Relaxed surfaces of NiS (P42/m)

Miller indices refer to the conventional cell with roughly a = 6.0 Å, c = 6.2 Å. A slab's termination, or an adsorbate's site, needn't be the most stable one. Unless it was free, the lattice is the bulk crystal's, which may come from another functional.

A (210) slab with S added as an adsorbate (64 Ni and 65 S atoms), relaxed in r2SCAN with the first 65 atoms held:
129
Lattice="12.4949 0 0 0 13.5926 0 0 0 24.8541" pbc="T T F"
S 2.033 6.446 5.92
S 10.462 6.446 5.92
S 4.13 6.48 5.912
S 8.364 6.48 5.912
S 1.558 12.503 6.076
S 10.937 12.503 6.076
S 4.62 12.557 6.192
S 7.875 12.557 6.192
Ni 0 11.114 6.928
Ni 3.109 4.827 6.971
Ni 9.386 4.827 6.971
Ni 3.082 0.157 7.152
Ni 9.413 0.157 7.152
Ni 3.145 11.236 7.155
Ni 9.35 11.236 7.155
Ni 1.725 8.01 7.33
Ni 10.77 8.01 7.33
Ni 4.422 8.016 7.353
Ni 8.073 8.016 7.353
Ni 0 13.453 7.422
Ni 6.247 13.243 7.527
Ni 6.247 2.22 7.885
S 4.781 3.84 7.916
S 7.714 3.84 7.916
Ni 0 2.28 7.992
S 1.467 3.882 7.991
S 11.028 3.882 7.991
S 1.562 10.008 8.093
S 4.635 10.005 8.126
S 7.86 10.005 8.126
S 10.933 10.008 8.093
Ni 6.247 5.368 8.441
S 4.614 0.796 8.509
S 7.881 0.796 8.509
Ni 0 5.416 8.508
S 1.621 0.845 8.571
S 10.874 0.845 8.571
S 1.428 6.906 9.147
S 4.821 6.858 9.102
S 7.674 6.858 9.102
S 11.067 6.906 9.147
Ni 6.247 11.054 9.211
Ni 0 10.967 9.398
Ni 3.128 9.608 9.651
Ni 9.367 9.608 9.651
Ni 3.105 13.06 9.661
Ni 9.39 13.06 9.661
Ni 4.551 2.699 9.803
Ni 7.944 2.699 9.803
Ni 1.703 2.74 9.872
Ni 10.792 2.74 9.872
Ni 3.124 5.881 10.076
Ni 9.37 5.881 10.076
Ni 0 8.048 10.391
Ni 6.247 7.981 10.36
S 4.806 12.048 10.611
S 7.689 12.048 10.611
S 1.44 12.069 10.69
S 11.055 12.069 10.69
S 1.716 4.547 11.121
S 4.523 4.5 11.072
S 7.972 4.5 11.072
S 10.779 4.547 11.121
Ni 6.247 13.58 11.144
Ni 0 0.012 11.21
S 4.531 9.044 11.232
S 7.978 9.015 11.255
S 1.725 9.093 11.282
S 10.758 9.064 11.302
S 1.449 1.539 11.734
S 4.8 1.519 11.656
S 7.681 1.527 11.66
S 11.058 1.547 11.736
Ni 6.249 5.525 11.999
Ni 0 5.59 12.032
Ni 3.124 7.706 12.271
Ni 9.371 7.688 12.351
Ni 7.95 10.849 12.476
Ni 1.71 10.899 12.548
Ni 4.528 10.854 12.482
Ni 10.806 10.894 12.541
Ni 3.141 0.531 12.687
Ni 9.352 0.521 12.667
Ni 3.124 3.987 12.704
Ni 9.37 3.959 12.67
Ni 6.232 2.641 12.945
Ni 0.017 2.539 13.132
S 4.819 6.688 13.209
S 7.657 6.643 13.326
S 1.432 6.734 13.254
S 11.095 6.693 13.361
S 4.627 12.744 13.778
S 1.636 12.812 13.849
S 7.872 12.755 13.771
S 10.862 12.819 13.843
Ni 0.02 8.233 13.912
Ni 6.234 8.181 13.853
S 7.817 3.548 14.216
S 1.618 3.586 14.231
S 10.879 3.554 14.165
S 4.683 3.587 14.272
Ni 6.241 11.319 14.35
S 4.771 9.715 14.36
S 7.702 9.714 14.351
S 1.478 9.765 14.432
S 11.051 9.766 14.413
Ni 0.012 11.386 14.458
Ni 6.256 0.127 14.94
Ni 0.006 0.355 14.853
Ni 1.828 5.578 15.004
Ni 4.499 5.587 15.022
Ni 3.105 2.36 15.209
Ni 8.092 5.504 15.163
Ni 10.643 5.504 15.152
Ni 3.177 13.436 15.202
Ni 9.321 13.475 15.205
Ni 9.372 8.784 15.324
Ni 9.423 2.383 15.374
Ni 6.272 2.452 15.404
Ni 3.136 8.78 15.394
S 1.643 1.032 16.179
S 10.892 0.965 16.234
S 4.693 1.101 16.276
S 7.796 1.078 16.324
S 2.103 7.122 16.437
S 4.202 7.148 16.431
S 9.378 4.333 16.529
S 10.405 7.244 16.474
S 8.328 7.251 16.467

A (210) slab (64 Ni and 64 S atoms), relaxed in r2SCAN with the first 65 atoms held:
128
Lattice="12.4949 0 0 0 13.5926 0 0 0 24.8541" pbc="T T F"
S 2.033 6.446 5.92
S 10.462 6.446 5.92
S 4.13 6.48 5.912
S 8.364 6.48 5.912
S 1.558 12.503 6.076
S 10.937 12.503 6.076
S 4.62 12.557 6.192
S 7.875 12.557 6.192
Ni 0 11.114 6.928
Ni 3.109 4.827 6.971
Ni 9.386 4.827 6.971
Ni 3.082 0.157 7.152
Ni 9.413 0.157 7.152
Ni 3.145 11.236 7.155
Ni 9.35 11.236 7.155
Ni 1.725 8.01 7.33
Ni 10.77 8.01 7.33
Ni 4.422 8.016 7.353
Ni 8.073 8.016 7.353
Ni 0 13.453 7.422
Ni 6.247 13.243 7.527
Ni 6.247 2.22 7.885
S 4.781 3.84 7.916
S 7.714 3.84 7.916
Ni 0 2.28 7.992
S 1.467 3.882 7.991
S 11.028 3.882 7.991
S 1.562 10.008 8.093
S 4.635 10.005 8.126
S 7.86 10.005 8.126
S 10.933 10.008 8.093
Ni 6.247 5.368 8.441
S 4.614 0.796 8.509
S 7.881 0.796 8.509
Ni 0 5.416 8.508
S 1.621 0.845 8.571
S 10.874 0.845 8.571
S 1.428 6.906 9.147
S 4.821 6.858 9.102
S 7.674 6.858 9.102
S 11.067 6.906 9.147
Ni 6.247 11.054 9.211
Ni 0 10.967 9.398
Ni 3.128 9.608 9.651
Ni 9.367 9.608 9.651
Ni 3.105 13.06 9.661
Ni 9.39 13.06 9.661
Ni 4.551 2.699 9.803
Ni 7.944 2.699 9.803
Ni 1.703 2.74 9.872
Ni 10.792 2.74 9.872
Ni 3.124 5.881 10.076
Ni 9.37 5.881 10.076
Ni 0 8.048 10.391
Ni 6.247 7.981 10.36
S 4.806 12.048 10.611
S 7.689 12.048 10.611
S 1.44 12.069 10.69
S 11.055 12.069 10.69
S 1.716 4.547 11.121
S 4.523 4.5 11.072
S 7.972 4.5 11.072
S 10.779 4.547 11.121
Ni 6.247 13.58 11.144
Ni 0 0.012 11.21
S 4.531 9.045 11.234
S 7.964 9.045 11.234
S 1.725 9.093 11.282
S 10.77 9.093 11.282
S 1.441 1.545 11.743
S 4.808 1.524 11.664
S 7.687 1.524 11.664
S 11.053 1.545 11.743
Ni 6.247 5.545 11.962
Ni 0 5.611 11.994
Ni 3.123 7.712 12.279
Ni 9.372 7.712 12.279
Ni 4.545 10.853 12.483
Ni 7.95 10.853 12.483
Ni 1.697 10.893 12.551
Ni 10.798 10.893 12.551
Ni 3.142 0.532 12.693
Ni 9.353 0.532 12.693
Ni 3.119 3.985 12.703
Ni 9.376 3.985 12.703
Ni 6.247 2.625 12.956
Ni 0 2.538 13.143
S 4.82 6.686 13.208
S 7.675 6.686 13.208
S 1.427 6.734 13.253
S 11.068 6.734 13.253
Ni 6.247 8.176 13.847
S 4.627 12.747 13.784
S 7.868 12.747 13.784
S 1.633 12.796 13.845
S 10.861 12.796 13.845
Ni 0 8.224 13.913
S 1.612 3.586 14.227
S 10.883 3.586 14.227
S 4.685 3.585 14.259
S 7.81 3.585 14.259
S 4.78 9.709 14.363
S 7.715 9.709 14.363
S 1.467 9.752 14.439
S 11.028 9.752 14.439
Ni 6.247 11.312 14.363
Ni 0 11.372 14.469
Ni 0 0.351 14.826
Ni 6.247 0.141 14.931
Ni 1.831 5.575 14.999
Ni 4.528 5.581 15.025
Ni 7.967 5.581 15.025
Ni 10.664 5.575 14.999
Ni 3.103 2.358 15.2
Ni 9.391 2.358 15.2
Ni 3.165 13.436 15.202
Ni 9.33 13.436 15.202
Ni 6.247 2.481 15.427
Ni 3.14 8.764 15.383
Ni 9.355 8.764 15.383
S 1.627 1.036 16.163
S 10.868 1.036 16.163
S 4.689 1.09 16.277
S 7.806 1.09 16.277
S 2.122 7.109 16.442
S 4.219 7.147 16.434
S 8.276 7.147 16.434
S 10.373 7.109 16.442
